Relaxed point defects in Zr3O (R-3c)

Each is one defect in a periodic cell, named by the atoms that it adds and removes. Nearby atoms may have rearranged, and its site needn't be the most stable one. Unless it was free, the lattice is the bulk crystal's, which may come from another functional.

One interstitial Cl atom (ClO16Zr48), relaxed in r2SCAN with the lattice free:
65
Lattice="5.6811 9.84 0 5.6811 -9.84 0 0 26.24 -10.4254" pbc="T T T"
Zr 3.729 22.899 -9.169
Zr 9.429 22.967 -9.153
Zr 1 24.617 -9.153
Zr 9.553 26.189 -9.169
Zr 3.791 29.588 -9.169
Zr 6.644 31.092 -9.153
Zr 6.609 18.034 -9.124
Zr 3.82 19.685 -9.124
Zr 6.644 21.276 -9.124
Zr 6.67 24.637 -9.121
Zr 3.826 26.171 -9.121
Zr 6.577 27.867 -9.121
O 2.894 14.759 -7.851
O 2.841 24.54 -7.851
O 5.657 29.536 -7.851
O 5.691 19.665 -7.827
Zr 2.064 16.418 -6.645
Zr 10.317 18.148 -6.645
Zr 4.692 24.43 -6.645
Zr 4.776 11.49 -6.528
Zr 7.547 13.12 -6.528
Zr 4.75 14.705 -6.528
Zr 7.614 16.36 -6.54
Zr 4.726 18.082 -6.515
Zr 7.544 19.62 -6.515
Zr 1.867 19.653 -6.54
Zr 4.803 21.292 -6.515
Zr 7.592 22.983 -6.54
Cl 5.691 6.545 -5.319
O 0.029 13.119 -5.226
O 5.691 13.105 -5.217
O 2.829 18.034 -5.226
O 8.534 18.002 -5.226
Zr 3.821 3.227 -3.908
Zr 3.753 9.824 -3.908
Zr 9.432 9.841 -3.921
Zr 0.994 11.498 -3.921
Zr 6.67 11.522 -3.906
Zr 3.831 13.049 -3.906
Zr 6.573 14.744 -3.906
Zr 3.818 16.424 -3.908
Zr 6.647 17.976 -3.921
Zr 6.606 4.8 -3.789
Zr 3.722 6.625 -3.789
Zr 6.745 8.21 -3.789
O 2.867 1.648 -2.614
O 2.861 11.439 -2.614
O 5.663 16.389 -2.614
O 5.691 6.545 -2.503
Zr 7.507 -3.329 -1.302
Zr 4.774 -1.644 -1.316
Zr 7.561 0.005 -1.316
Zr 1.914 0.069 -1.302
Zr 4.739 1.594 -1.316
Zr 7.653 3.214 -1.302
Zr 1.949 3.283 -1.325
Zr 10.387 4.936 -1.325
Zr 4.687 4.96 -1.3
Zr 7.565 6.468 -1.3
Zr 4.821 8.207 -1.3
Zr 4.737 11.416 -1.325
O 8.5 -4.907 -0.015
O 0.05 -0.002 -0.015
O 5.691 -0.015 -0.004
O 8.523 4.864 -0.015
